Computed properties of NaBa2TaO5 (Immm)

This crystal was modelled from RbBa2TaO5 (Immm; itself a constructed crystal) by replacing Rb by Na.

We optimised the atoms and lattice with plane-wave r2SCAN, keeping the symmetry. We then ran the hybrid HSE06 on the result. For comparison we relaxed it with PBEsol.

Computing times, on virtual CPUs of a shared AMD EPYC server
Method | k-points | One run
r2SCAN | 6×6×6 | 69 s on 1 CPU
PBEsol | 6×6×6 | 34 s on 1 CPU
r2SCAN+D3(BJ)-ATM | 6×6×6 | 90 s on 1 CPU
HSE06 | 4×4×4 | 57 s on 1 CPU
DD-RSH-CAM | 4×4×4 | 87 s on 1 CPU
One run is the wall time to compute the 9-atom cell from scratch, at fixed geometry with those k-points, plus any analysis of its bands, orbitals and charges, which differs between methods. One run of DD-RSH-CAM leaves out the run for its permittivity.

A machine-learned potential finds that this structure, once disturbed, distorts and gains at least 59 meV per atom.

The crystal is orthorhombic (Immm). Its primitive cell in POSCAR format:
NaBa2TaO5
1.0
0 -4.0122 0
0 0 6.3103
-6.1129 2.0061 -3.1551
O Na Ba Ta
5 1 2 1
Direct
0 0.5 0
0.6194 0.8366 0.2389
0.3806 0.1634 0.7611
0.6194 0.4023 0.2389
0.3806 0.5977 0.7611
0 0 0
0.2242 0.7242 0.4484
0.7758 0.2758 0.5516
0.5 0.5 0

Ba has 7 O at 2.62 to 2.75 Å; Ta has 6 O at 2.00 to 2.01 Å.

At 0 K, r2SCAN finds it unstable, with imaginary vibration at the zone centre (down to 118i cm⁻¹).

Property | r2SCAN | HSE06 | PBEsol
Band gap (eV) | 3.52 | 4.40 | 3.02
Formation energy (eV/atom) | −2.821 | n/a | −2.661
Volume per atom (Å³) | 17.20 | n/a | 16.91
Harmonic-mean electron mass (m_e) | 0.517 | n/a | 0.486
Mean electronic permittivity | 3.83 | n/a | 4.19
Highest TO phonon at Γ (cm⁻¹) | 689 | n/a | 679

In r2SCAN the gap is direct; the valence edge is mainly O p. The hybrid DD-RSH-CAM in a DFT program disagrees on the band gap, giving 5.75 eV.